Relaxed crystal structures

ZrMn2Be3 (P6/mmm), relaxed in r2SCAN:
{"group": "P6/mmm", "cell": {"a": 4.808, "c": 3.773}, "sites": [["Zr", "1a", 0, 0, 0], ["Mn", "2c", "1/3", "2/3", 0], ["Be", "3g", 0.5, 0, 0.5]]}

ZrTa3Mn4 (Im-3m), relaxed in r2SCAN:
{"group": "Im-3m", "cell": {"a": 6.144}, "sites": [["Zr", "2a", 0, 0, 0], ["Ta", "6b", 0, 0.5, 0.5], ["Mn", "8c", 0.25, 0.25, 0.25]]}

ZrTa4Mn5 (R-3m), relaxed in r2SCAN:
{"group": "R-3m", "cell": {"a": 4.332, "c": 26.627}, "sites": [["Zr", "3a", 0, 0, 0], ["Mn", "6c", 0, 0, 0.1024], ["Ta", "6c", 0, 0, 0.1998], ["Mn", "6c", 0, 0, 0.2979], ["Ta", "6c", 0, 0, 0.4015], ["Mn", "3b", 0, 0, 0.5]]}

Zr2Ta8Mn9 (I4/mmm), relaxed in r2SCAN:
{"group": "I4/mmm", "cell": {"a": 3.048, "c": 62.397}, "sites": [["Mn", "2a", 0, 0, 0], ["Mn", "4e", 0, 0, 0.0488], ["Mn", "4e", 0, 0, 0.0976], ["Mn", "4e", 0, 0, 0.1465], ["Mn", "4e", 0, 0, 0.1971], ["Zr", "4e", 0, 0, 0.2714], ["Ta", "4e", 0, 0, 0.3294], ["Ta", "4e", 0, 0, 0.3782], ["Ta", "4e", 0, 0, 0.4269], ["Ta", "4e", 0, 0, 0.4756]]}

Zr3Ta14Mn13 (P4/mmm), relaxed in r2SCAN:
{"group": "P4/mmm", "cell": {"a": 3.049, "c": 48.882}, "sites": [["Mn", "1a", 0, 0, 0], ["Mn", "2g", 0, 0, 0.0623], ["Mn", "2g", 0, 0, 0.1245], ["Mn", "2g", 0, 0, 0.1868], ["Mn", "2g", 0, 0, 0.249], ["Mn", "2g", 0, 0, 0.3113], ["Mn", "2g", 0, 0, 0.3737], ["Ta", "2h", 0.5, 0.5, 0.0311], ["Ta", "2h", 0.5, 0.5, 0.0934], ["Ta", "2h", 0.5, 0.5, 0.1556], ["Ta", "2h", 0.5, 0.5, 0.2179], ["Ta", "2h", 0.5, 0.5, 0.2801], ["Ta", "2h", 0.5, 0.5, 0.3423], ["Ta", "2h", 0.5, 0.5, 0.4042], ["Zr", "2g", 0, 0, 0.4478], ["Zr", "1d", 0.5, 0.5, 0.5]]}

Zr4Ta17Mn16 (I4/mmm), relaxed in r2SCAN:
{"group": "I4/mmm", "cell": {"a": 3.047, "c": 121.714}, "sites": [["Ta", "2a", 0, 0, 0], ["Ta", "4e", 0, 0, 0.025], ["Ta", "4e", 0, 0, 0.05], ["Ta", "4e", 0, 0, 0.075], ["Ta", "4e", 0, 0, 0.1], ["Ta", "4e", 0, 0, 0.125], ["Ta", "4e", 0, 0, 0.1501], ["Ta", "4e", 0, 0, 0.175], ["Ta", "4e", 0, 0, 0.1999], ["Zr", "4e", 0, 0, 0.2406], ["Zr", "4e", 0, 0, 0.2828], ["Mn", "4e", 0, 0, 0.3123], ["Mn", "4e", 0, 0, 0.3374], ["Mn", "4e", 0, 0, 0.3624], ["Mn", "4e", 0, 0, 0.3874], ["Mn", "4e", 0, 0, 0.4125], ["Mn", "4e", 0, 0, 0.4375], ["Mn", "4e", 0, 0, 0.4625], ["Mn", "4e", 0, 0, 0.4875]]}
